Relaxed structures from a DFT study of K in place of Pb at the head-to-tail 90° domain wall on (101) in tetragonal PbTiO3

They can include metastable forms and reference structures, such as a clean host or a free molecule. Learned potentials proposed many of the starting structures, and made any amorphous part.

The defect with the wall at one place (KO156Pb51Ti52, charge -1), relaxed in r2SCAN+rVV10:
260
Lattice="5.7218 7.7498 0 -5.7218 7.7498 0 2.3966 -0.0001 37.0891" pbc="T T T"
O 1.126 1.938 0.375
O -1.722 5.812 0.431
O 1.126 5.813 0.375
O 4 5.812 0.431
O -1.722 9.687 0.431
O 1.126 9.687 0.376
O 4 9.687 0.431
O 1.126 13.562 0.375
O -0.272 3.875 1.799
O -0.272 7.75 1.8
O 5.45 7.75 1.799
O -0.272 11.625 1.799
Ti -0.466 1.938 2.06
Ti -0.467 5.813 2.06
Ti -0.466 9.687 2.06
Ti -0.466 13.562 2.06
Pb 2.292 3.875 2.194
Pb -3.43 7.75 2.194
Pb 2.292 7.75 2.194
Pb 2.292 11.625 2.194
O 1.076 1.938 3.235
O -1.786 5.812 3.249
O 1.076 5.813 3.235
O 3.936 5.812 3.249
O -1.786 9.688 3.249
O 1.076 9.687 3.235
O 3.936 9.687 3.249
O 1.076 13.562 3.235
O 2.391 3.875 4.652
O -3.331 7.75 4.652
O 2.391 7.75 4.652
O 2.391 11.625 4.652
Ti -3.577 5.812 4.928
Ti 2.145 5.813 4.928
Ti -3.577 9.687 4.928
Ti 2.145 9.687 4.928
Pb -0.833 3.875 5.047
Pb 4.889 7.75 5.047
Pb -0.833 7.75 5.048
Pb -0.833 11.625 5.047
O 0.833 1.938 6.1
O -2.019 5.812 6.096
O 0.833 5.812 6.1
O 3.702 5.812 6.096
O -2.019 9.687 6.096
O 0.833 9.687 6.1
O 3.702 9.687 6.096
O 0.833 13.562 6.1
O -0.716 3.875 7.519
O 5.006 7.75 7.519
O -0.716 7.75 7.519
O -0.716 11.625 7.519
Ti -0.967 5.813 7.794
Ti 4.755 5.813 7.793
Ti -0.967 9.688 7.794
Ti 4.755 9.687 7.793
Pb 1.778 3.876 7.924
Pb -3.943 7.75 7.923
Pb 1.778 7.75 7.925
Pb 1.778 11.624 7.924
O 0.596 1.938 8.957
O -2.279 5.812 8.965
O 0.596 5.813 8.958
O 3.444 5.813 8.965
O -2.279 9.688 8.965
O 0.596 9.687 8.958
O 3.444 9.687 8.965
O 0.596 13.562 8.957
O 1.893 3.876 10.383
O -3.829 7.75 10.383
O 1.893 7.75 10.384
O 1.893 11.624 10.383
Ti 1.645 1.938 10.662
Ti 1.644 5.813 10.665
Ti 1.644 9.687 10.665
Ti 1.645 13.562 10.662
Pb -1.331 3.874 10.796
Pb -1.331 7.75 10.796
Pb 4.391 7.75 10.796
Pb -1.331 11.627 10.796
O 0.33 1.94 11.828
O -2.517 5.812 11.824
O 0.33 5.813 11.832
O 3.204 5.813 11.825
O -2.517 9.688 11.824
O 0.33 9.687 11.832
O 3.205 9.688 11.825
O 0.33 13.561 11.828
O 4.502 7.75 13.248
O -1.222 3.876 13.251
O -1.224 7.75 13.25
O -1.223 11.625 13.252
Ti -1.469 5.813 13.534
Ti 4.256 5.814 13.537
Ti -1.469 9.688 13.535
Ti 4.256 9.687 13.537
Pb 1.278 3.876 13.669
Pb -4.442 7.751 13.666
Pb 1.278 7.751 13.676
Pb 1.277 11.626 13.669
O 0.094 1.938 14.689
O -2.788 5.811 14.696
O 0.087 5.816 14.697
O 2.938 5.823 14.7
O -2.788 9.69 14.696
O 0.087 9.686 14.697
O 2.938 9.678 14.7
O 0.094 13.563 14.689
O 1.384 3.881 16.119
O -4.33 7.751 16.115
O 1.373 7.751 16.136
O 1.383 11.622 16.119
Ti 1.161 1.938 16.407
Ti 1.14 5.811 16.413
Ti 1.14 9.691 16.413
Ti 1.161 13.564 16.407
Pb 3.895 3.87 16.544
Pb 3.897 7.752 16.535
Pb 3.895 11.633 16.543
Pb -1.825 7.751 16.551
O -0.168 1.93 17.566
O -3.014 5.804 17.553
O -0.182 5.804 17.576
O 2.693 5.829 17.576
O -3.014 9.698 17.553
O -0.182 9.698 17.576
O 2.693 9.674 17.576
O -0.168 13.572 17.567
O 4.025 3.886 18.965
O -1.748 7.751 18.991
O 4.022 7.752 18.991
O 4.025 11.618 18.965
K 1.03 7.751 19.168
Ti -1.848 5.839 19.286
Ti 3.823 5.809 19.268
Ti -1.848 9.664 19.286
Ti 3.822 9.694 19.268
Pb 0.854 3.875 19.37
Pb 6.59 7.752 19.364
Pb 0.855 11.628 19.371
O 2.501 1.939 20.447
O 5.376 5.81 20.408
O 5.375 9.694 20.408
O 2.5 13.564 20.447
O -0.387 5.745 20.459
O 2.506 5.797 20.466
O 2.505 9.707 20.466
O -0.387 9.758 20.459
O 1.047 3.862 21.82
O 6.747 7.752 21.801
O 1.047 11.642 21.82
O 1.009 7.752 21.886
Ti 0.988 5.848 22.048
Ti 0.988 9.653 22.048
Ti 1 1.946 22.073
Ti 1 13.557 22.073
Pb 3.798 3.869 22.164
Pb -1.885 7.75 22.17
Pb 3.812 7.75 22.182
Pb 3.797 11.632 22.164
O 2.437 1.927 23.24
O 2.426 5.809 23.235
O 2.427 9.695 23.235
O 2.437 13.577 23.241
O -0.435 5.802 23.271
O 5.286 5.822 23.267
O -0.435 9.701 23.271
O 5.287 9.681 23.267
O -1.82 7.751 24.65
O 3.883 7.751 24.644
O 3.888 3.878 24.654
O 3.888 11.624 24.654
Ti -1.591 5.812 24.896
Ti 4.126 5.811 24.896
Ti -1.591 9.69 24.896
Ti 4.126 9.691 24.896
Pb 1.377 3.889 25
Pb 1.377 7.75 24.994
Pb 7.104 7.75 25.007
Pb 1.377 11.612 25
O 2.568 1.936 26.081
O -0.291 5.809 26.101
O 2.565 5.815 26.081
O 5.427 5.817 26.098
O -0.291 9.692 26.101
O 2.565 9.687 26.081
O 5.426 9.686 26.098
O 2.568 13.566 26.081
O 1.257 3.876 27.503
O 1.255 7.751 27.51
O 6.978 7.751 27.505
O 1.257 11.626 27.503
Ti 1.522 1.939 27.751
Ti 1.52 5.815 27.753
Ti 1.52 9.686 27.753
Ti 1.522 13.561 27.751
Pb 4.504 3.876 27.864
Pb -1.219 7.75 27.865
Pb 4.505 7.75 27.864
Pb 4.504 11.625 27.864
O 2.822 1.939 28.943
O -0.05 5.811 28.936
O 2.821 5.813 28.944
O 5.672 5.813 28.935
O -0.05 9.69 28.936
O 2.821 9.688 28.944
O 5.672 9.688 28.935
O 2.822 13.562 28.943
O 4.371 3.875 30.363
O -1.35 7.75 30.361
O 4.372 7.75 30.362
O 4.371 11.625 30.363
Ti -1.086 5.812 30.613
Ti 4.637 5.813 30.612
Ti -1.086 9.688 30.613
Ti 4.636 9.688 30.612
Pb 1.898 3.876 30.725
Pb 1.898 7.75 30.725
Pb 7.619 7.75 30.724
Pb 1.897 11.624 30.724
O 3.063 1.937 31.789
O 0.219 5.812 31.799
O 3.063 5.813 31.79
O 5.941 5.813 31.799
O 0.219 9.687 31.799
O 3.063 9.687 31.789
O 5.941 9.687 31.799
O 3.062 13.563 31.789
O 1.766 3.875 33.216
O 1.765 7.75 33.217
O 7.487 7.75 33.216
O 1.765 11.625 33.216
Ti 2.013 1.937 33.472
Ti 2.013 5.812 33.472
Ti 2.013 9.687 33.472
Ti 2.012 13.562 33.472
Pb 5.001 3.875 33.581
Pb -0.721 7.75 33.581
Pb 5.001 7.75 33.581
Pb 5.001 11.625 33.581
O 0.449 5.812 34.642
O 6.171 5.812 34.642
O 0.449 9.688 34.642
O 6.171 9.688 34.642
O 3.328 1.937 34.657
O 3.328 5.813 34.658
O 3.328 9.687 34.657
O 3.328 13.562 34.657
O 4.855 3.875 36.052
O -0.866 7.75 36.052
O 4.856 7.75 36.052
O 4.855 11.625 36.053
Ti -0.689 5.812 36.328
Ti 5.032 5.813 36.328
Ti -0.69 9.687 36.328
Ti 5.032 9.687 36.328
Pb 2.287 3.875 36.414
Pb 8.009 7.75 36.414
Pb 2.287 7.75 36.414
Pb 2.287 11.625 36.414

The defect with the wall at one place (KO156Pb51Ti52, charge -1), relaxed in r2SCAN+rVV10:
260
Lattice="5.7218 7.7498 0 -5.7218 7.7498 0 2.1353 -0.0001 37.0891" pbc="T T T"
O 1.121 1.938 0.375
O -1.727 5.813 0.431
O 1.121 5.813 0.375
O 3.994 5.813 0.43
O -1.727 9.688 0.431
O 1.121 9.688 0.375
O 3.994 9.688 0.43
O 1.121 13.563 0.375
O -0.276 3.875 1.798
O -0.276 7.75 1.798
O 5.446 7.75 1.798
O -0.276 11.625 1.798
Ti -0.471 1.938 2.056
Ti -0.471 5.813 2.056
Ti -0.471 9.688 2.056
Ti -0.471 13.563 2.056
Pb 2.286 3.875 2.188
Pb -3.436 7.75 2.188
Pb 2.286 7.75 2.188
Pb 2.286 11.625 2.188
O 1.073 1.938 3.232
O -1.789 5.813 3.248
O 1.073 5.813 3.232
O 3.933 5.813 3.248
O -1.789 9.688 3.248
O 1.073 9.688 3.232
O 3.933 9.688 3.248
O 1.073 13.563 3.232
O 2.39 3.875 4.649
O -3.332 7.75 4.649
O 2.39 7.75 4.649
O 2.39 11.625 4.649
Ti -3.578 5.813 4.923
Ti 2.144 5.813 4.923
Ti -3.578 9.688 4.923
Ti 2.144 9.688 4.923
Pb -0.834 3.876 5.04
Pb -0.835 7.75 5.041
Pb 4.887 7.75 5.04
Pb -0.834 11.625 5.04
O 0.833 1.938 6.096
O -2.019 5.813 6.092
O 0.833 5.813 6.097
O 3.703 5.813 6.091
O -2.019 9.688 6.092
O 0.833 9.688 6.097
O 3.703 9.688 6.091
O 0.833 13.563 6.096
O -0.714 3.875 7.514
O -0.714 7.75 7.514
O 5.008 7.75 7.514
O -0.714 11.625 7.514
Ti -0.965 1.938 7.786
Ti -0.965 5.813 7.787
Ti -0.965 9.688 7.787
Ti -0.965 13.563 7.786
Pb 1.78 3.876 7.916
Pb -3.941 7.75 7.915
Pb 1.78 7.75 7.917
Pb 1.78 11.624 7.916
O 0.599 1.938 8.951
O -2.276 5.812 8.96
O 0.598 5.813 8.953
O 3.447 5.813 8.96
O -2.276 9.688 8.96
O 0.598 9.687 8.953
O 3.447 9.687 8.96
O 0.599 13.562 8.951
O 1.897 3.876 10.377
O -3.825 7.75 10.377
O 1.896 7.75 10.378
O 1.897 11.624 10.377
Ti 1.648 1.938 10.653
Ti 1.647 5.813 10.656
Ti 1.647 9.687 10.656
Ti 1.648 13.562 10.653
Pb -1.328 3.874 10.787
Pb -1.328 7.75 10.787
Pb 4.394 7.75 10.787
Pb -1.328 11.627 10.787
O 0.335 1.939 11.822
O -2.514 5.812 11.816
O 0.334 5.813 11.825
O 3.208 5.813 11.818
O -2.514 9.689 11.816
O 0.334 9.687 11.825
O 3.208 9.688 11.818
O 0.335 13.561 11.822
O -1.22 3.875 13.245
O -1.223 7.75 13.243
O 4.505 7.75 13.241
O -1.22 11.626 13.245
Ti -1.469 5.813 13.525
Ti 4.255 5.814 13.528
Ti -1.469 9.688 13.525
Ti 4.255 9.687 13.528
Pb 1.278 3.875 13.66
Pb -4.441 7.751 13.658
Pb 1.279 7.751 13.666
Pb 1.278 11.626 13.66
O 0.094 1.937 14.683
O -2.786 5.811 14.688
O 0.088 5.815 14.688
O 2.939 5.824 14.693
O -2.786 9.69 14.688
O 0.088 9.686 14.688
O 2.939 9.677 14.693
O 0.094 13.564 14.683
O 1.381 3.879 16.111
O -4.331 7.751 16.111
O 1.371 7.751 16.129
O 1.381 11.622 16.112
Ti 1.151 1.938 16.399
Ti 1.13 5.811 16.401
Ti 1.13 9.691 16.401
Ti 1.151 13.564 16.399
Pb -1.835 3.884 16.536
Pb -1.831 7.751 16.543
Pb 3.888 7.751 16.528
Pb -1.835 11.618 16.536
O -3.019 5.801 17.546
O -3.019 9.701 17.546
O -0.173 1.929 17.561
O -0.187 5.803 17.564
O 2.685 5.828 17.568
O -0.187 9.699 17.564
O 2.685 9.673 17.568
O -0.173 13.572 17.561
O -1.714 3.868 18.963
O -1.776 7.751 18.984
O 3.999 7.751 18.991
O -1.714 11.634 18.963
K 0.979 7.751 19.177
Ti -1.906 5.843 19.276
Ti 3.772 5.806 19.26
Ti -1.906 9.66 19.276
Ti 3.772 9.696 19.26
Pb 0.795 3.881 19.378
Pb 6.527 7.751 19.371
Pb 0.795 11.621 19.378
O 2.463 1.938 20.43
O 2.467 5.794 20.448
O 5.338 5.81 20.42
O 2.468 9.708 20.448
O 5.338 9.692 20.42
O 2.463 13.564 20.43
O -0.423 5.749 20.465
O -0.423 9.753 20.465
O 0.967 3.862 21.837
O 6.674 7.751 21.818
O 0.967 11.64 21.837
O 0.936 7.751 21.906
Ti 0.766 1.945 22.102
Ti 0.746 5.848 22.075
Ti 0.746 9.654 22.075
Ti 0.766 13.557 22.102
Pb 3.485 3.883 22.163
Pb -2.222 7.751 22.173
Pb 3.475 7.751 22.171
Pb 3.485 11.62 22.163
O 2.282 1.923 23.247
O 2.283 5.8 23.239
O 2.283 9.702 23.239
O 2.282 13.579 23.247
O -0.585 5.809 23.311
O 5.134 5.817 23.304
O -0.585 9.693 23.311
O 5.134 9.686 23.304
O 3.671 3.875 24.673
O -2.04 7.751 24.671
O 3.662 7.751 24.66
O 3.67 11.627 24.673
Ti -1.858 5.812 24.904
Ti 3.857 5.812 24.899
Ti -1.857 9.689 24.904
Ti 3.857 9.689 24.899
Pb 1.1 3.889 25.015
Pb 1.096 7.751 25.01
Pb 6.822 7.751 25.025
Pb 1.1 11.612 25.014
O 2.318 1.935 26.091
O -0.543 5.81 26.113
O 2.314 5.813 26.088
O 5.173 5.818 26.108
O -0.542 9.691 26.114
O 2.314 9.689 26.088
O 5.173 9.684 26.107
O 2.318 13.567 26.091
O 0.996 3.875 27.505
O 0.996 7.751 27.511
O 6.717 7.751 27.508
O 0.996 11.626 27.505
Ti 1.254 1.94 27.757
Ti 1.251 5.815 27.758
Ti 1.251 9.686 27.758
Ti 1.254 13.561 27.757
Pb 4.234 3.877 27.858
Pb -1.488 7.75 27.86
Pb 4.235 7.75 27.858
Pb 4.235 11.624 27.858
O 2.556 1.939 28.948
O -0.313 5.811 28.941
O 2.555 5.812 28.947
O 5.409 5.813 28.94
O -0.313 9.69 28.941
O 2.555 9.689 28.947
O 5.409 9.689 28.94
O 2.556 13.562 28.948
O 4.104 3.876 30.366
O -1.617 7.75 30.365
O 4.104 7.75 30.365
O 4.103 11.625 30.366
Ti -1.353 5.812 30.614
Ti 4.369 5.813 30.613
Ti -1.353 9.688 30.614
Ti 4.369 9.688 30.613
Pb 1.631 3.876 30.724
Pb 1.632 7.75 30.725
Pb 7.353 7.75 30.724
Pb 1.631 11.625 30.724
O 2.795 1.937 31.791
O -0.049 5.813 31.802
O 2.795 5.813 31.791
O 5.673 5.813 31.801
O -0.049 9.688 31.802
O 2.795 9.687 31.791
O 5.673 9.688 31.801
O 2.795 13.563 31.791
O 1.498 3.875 33.218
O 1.498 7.75 33.219
O 7.219 7.75 33.218
O 1.498 11.625 33.218
Ti 1.746 1.938 33.472
Ti 1.746 5.813 33.472
Ti 1.746 9.688 33.472
Ti 1.746 13.563 33.472
Pb 4.734 3.875 33.579
Pb -0.988 7.75 33.579
Pb 4.734 7.75 33.578
Pb 4.734 11.625 33.578
O 0.181 5.812 34.643
O 5.903 5.813 34.642
O 0.181 9.688 34.643
O 5.903 9.688 34.642
O 3.06 1.938 34.659
O 3.061 5.813 34.659
O 3.061 9.688 34.659
O 3.061 13.563 34.658
O 4.588 3.875 36.053
O -1.133 7.75 36.053
O 4.588 7.75 36.053
O 4.588 11.625 36.053
Ti -0.957 5.813 36.327
Ti 4.765 5.813 36.327
Ti -0.957 9.688 36.327
Ti 4.765 9.688 36.327
Pb 2.02 3.875 36.41
Pb 7.742 7.75 36.41
Pb 2.02 7.75 36.41
Pb 2.02 11.625 36.41

The defect with the wall at one place (KO156Pb51Ti52, charge -1), relaxed in r2SCAN+rVV10:
260
Lattice="5.7218 7.7498 0 -5.7218 7.7498 0 3.1135 -0.0001 37.0891" pbc="T T T"
O 1.325 1.938 0.385
O -1.524 5.813 0.441
O 1.325 5.813 0.385
O 4.198 5.813 0.441
O -1.524 9.688 0.441
O 1.325 9.688 0.385
O 4.198 9.688 0.441
O 1.325 13.563 0.385
O -0.072 3.876 1.809
O -0.072 7.751 1.809
O 5.65 7.751 1.809
O -0.072 11.625 1.809
Ti -0.267 1.938 2.066
Ti -0.267 5.813 2.066
Ti -0.267 9.688 2.066
Ti -0.268 13.563 2.066
Pb 2.489 3.876 2.198
Pb -3.233 7.75 2.198
Pb 2.488 7.75 2.198
Pb 2.489 11.625 2.198
O 1.277 1.938 3.243
O 1.277 5.813 3.243
O 1.277 9.688 3.243
O 1.277 13.563 3.243
O -1.585 5.813 3.258
O 4.137 5.813 3.258
O -1.585 9.688 3.258
O 4.137 9.688 3.258
O 2.595 3.876 4.66
O -3.126 7.751 4.66
O 2.595 7.751 4.66
O 2.595 11.625 4.66
Ti -3.372 5.813 4.932
Ti 2.349 5.813 4.932
Ti -3.372 9.688 4.932
Ti 2.349 9.688 4.932
Pb -0.629 3.875 5.049
Pb -0.629 7.75 5.049
Pb 5.093 7.75 5.049
Pb -0.629 11.625 5.049
O 1.039 1.938 6.107
O -1.813 5.813 6.101
O 1.039 5.813 6.107
O 3.909 5.813 6.102
O -1.813 9.688 6.101
O 1.039 9.688 6.107
O 3.909 9.688 6.102
O 1.039 13.563 6.107
O -0.506 3.876 7.524
O -0.506 7.751 7.524
O 5.216 7.75 7.524
O -0.506 11.625 7.524
Ti -0.755 1.938 7.795
Ti -0.756 5.813 7.795
Ti -0.756 9.688 7.795
Ti -0.756 13.563 7.795
Pb 1.989 3.876 7.923
Pb -3.733 7.75 7.923
Pb 1.988 7.75 7.924
Pb 1.989 11.625 7.923
O 0.809 1.939 8.96
O -2.066 5.813 8.969
O 0.808 5.813 8.961
O 3.656 5.813 8.969
O -2.066 9.688 8.969
O 0.808 9.688 8.961
O 3.656 9.688 8.969
O 0.809 13.563 8.96
O 2.109 3.876 10.385
O -3.614 7.75 10.384
O 2.109 7.751 10.386
O 2.109 11.625 10.385
Ti 1.863 1.938 10.662
Ti 1.862 5.813 10.663
Ti 1.862 9.688 10.663
Ti 1.863 13.563 10.662
Pb -1.115 3.876 10.79
Pb -1.115 7.75 10.79
Pb 4.607 7.75 10.79
Pb -1.115 11.625 10.79
O 0.546 1.939 11.829
O -2.298 5.814 11.823
O 0.547 5.813 11.832
O 3.424 5.813 11.824
O -2.298 9.687 11.823
O 0.547 9.688 11.832
O 3.424 9.688 11.824
O 0.546 13.562 11.829
O -1 3.877 13.248
O -0.998 7.75 13.246
O 4.722 7.75 13.248
O -1 11.624 13.248
Ti -1.232 5.813 13.532
Ti 4.489 5.813 13.531
Ti -1.232 9.687 13.532
Ti 4.489 9.688 13.531
Pb 1.508 3.876 13.655
Pb -4.213 7.75 13.653
Pb 1.507 7.75 13.66
Pb 1.508 11.624 13.655
O 0.321 1.942 14.682
O -2.56 5.818 14.694
O 0.321 5.817 14.692
O 3.164 5.815 14.699
O -2.56 9.683 14.694
O 0.321 9.684 14.692
O 3.164 9.686 14.699
O 0.321 13.559 14.682
O 1.642 3.879 16.098
O -4.091 7.75 16.093
O 1.646 7.75 16.114
O 1.642 11.622 16.098
Ti 1.47 1.94 16.393
Ti 1.481 5.811 16.398
Ti 1.481 9.69 16.398
Ti 1.47 13.561 16.393
Pb 4.236 3.884 16.505
Pb -1.505 7.75 16.5
Pb 4.228 7.75 16.508
Pb 4.236 11.617 16.505
O -2.742 5.823 17.516
O 2.992 5.81 17.52
O -2.742 9.678 17.516
O 2.992 9.691 17.52
O 0.11 1.953 17.567
O 0.124 5.821 17.59
O 0.124 9.68 17.59
O 0.11 13.548 17.567
O 4.379 3.87 18.927
O 4.439 7.75 18.942
O 4.379 11.631 18.927
O -1.331 7.75 18.957
Ti -1.159 5.808 19.222
Ti 4.517 5.836 19.232
K 1.638 7.75 19.151
Ti -1.159 9.693 19.222
Ti 4.517 9.665 19.232
Pb -3.959 7.75 19.347
Pb 1.775 3.878 19.356
Pb 1.776 11.623 19.356
O 3.017 1.941 20.388
O 0.142 5.778 20.427
O 3.059 5.759 20.429
O 5.885 5.81 20.391
O 0.142 9.723 20.427
O 3.059 9.742 20.429
O 5.885 9.69 20.391
O 3.017 13.559 20.388
O 1.678 3.865 21.812
O 7.41 7.75 21.795
O 1.678 11.636 21.812
O 1.693 7.75 21.892
Ti 1.958 5.847 22.041
Ti 1.958 9.653 22.041
Ti 1.944 1.945 22.065
Ti 1.944 13.556 22.065
Pb -0.791 3.878 22.157
Pb -0.771 7.75 22.157
Pb 4.925 7.75 22.172
Pb -0.791 11.623 22.158
O 0.371 5.794 23.245
O 6.101 5.826 23.247
O 0.371 9.707 23.245
O 6.101 9.675 23.247
O 3.246 1.939 23.255
O 3.238 5.814 23.262
O 3.238 9.687 23.262
O 3.246 13.562 23.255
O 4.787 3.881 24.678
O -0.927 7.75 24.664
O 4.783 7.75 24.67
O 4.787 11.62 24.678
Ti -0.66 5.811 24.904
Ti 5.056 5.813 24.916
Ti -0.66 9.69 24.905
Ti 5.056 9.688 24.916
Pb 2.32 3.885 25.014
Pb -3.398 7.75 25.022
Pb 2.316 7.751 25.007
Pb 2.32 11.616 25.014
O 3.481 1.936 26.092
O 0.633 5.812 26.105
O 3.481 5.816 26.099
O 6.354 5.816 26.11
O 0.633 9.689 26.105
O 3.481 9.685 26.099
O 6.354 9.685 26.109
O 3.481 13.565 26.092
O 2.176 3.876 27.521
O 2.174 7.75 27.529
O 7.898 7.75 27.523
O 2.176 11.625 27.521
Ti 2.445 1.94 27.762
Ti 2.444 5.815 27.766
Ti 2.444 9.686 27.766
Ti 2.445 13.561 27.762
Pb -0.294 3.877 27.875
Pb -0.295 7.751 27.874
Pb 5.429 7.751 27.878
Pb -0.294 11.625 27.875
O 0.867 5.811 28.947
O 6.59 5.812 28.947
O 0.867 9.69 28.947
O 6.59 9.689 28.947
O 3.743 1.939 28.957
O 3.742 5.813 28.961
O 3.742 9.688 28.961
O 3.743 13.562 28.957
O 5.289 3.876 30.376
O -0.432 7.751 30.373
O 5.29 7.75 30.376
O 5.289 11.626 30.376
Ti -0.168 5.813 30.623
Ti 5.555 5.813 30.622
Ti -0.168 9.688 30.623
Ti 5.555 9.688 30.622
Pb 2.816 3.876 30.732
Pb -2.906 7.751 30.731
Pb 2.817 7.751 30.733
Pb 2.816 11.625 30.732
O 3.98 1.937 31.801
O 1.136 5.813 31.81
O 3.98 5.813 31.802
O 6.859 5.813 31.81
O 1.136 9.688 31.81
O 3.98 9.688 31.802
O 6.859 9.688 31.81
O 3.98 13.564 31.801
O 2.681 3.876 33.228
O 2.681 7.751 33.23
O 8.402 7.751 33.228
O 2.681 11.625 33.228
Ti 2.929 1.938 33.481
Ti 2.929 5.813 33.481
Ti 2.929 9.688 33.481
Ti 2.929 13.563 33.481
Pb 0.196 3.876 33.588
Pb 0.196 7.751 33.588
Pb 5.918 7.751 33.588
Pb 0.196 11.625 33.588
O 4.243 1.938 34.669
O 1.364 5.813 34.652
O 4.243 5.813 34.669
O 7.086 5.813 34.652
O 1.364 9.688 34.652
O 4.243 9.688 34.669
O 7.086 9.688 34.652
O 4.243 13.563 34.669
O 5.77 3.876 36.063
O 0.049 7.75 36.063
O 5.77 7.75 36.063
O 5.77 11.625 36.063
Ti 0.225 5.813 36.336
Ti 5.947 5.813 36.336
Ti 0.225 9.688 36.336
Ti 5.947 9.688 36.337
Pb 3.201 3.875 36.42
Pb -2.52 7.75 36.42
Pb 3.201 7.75 36.42
Pb 3.201 11.625 36.42
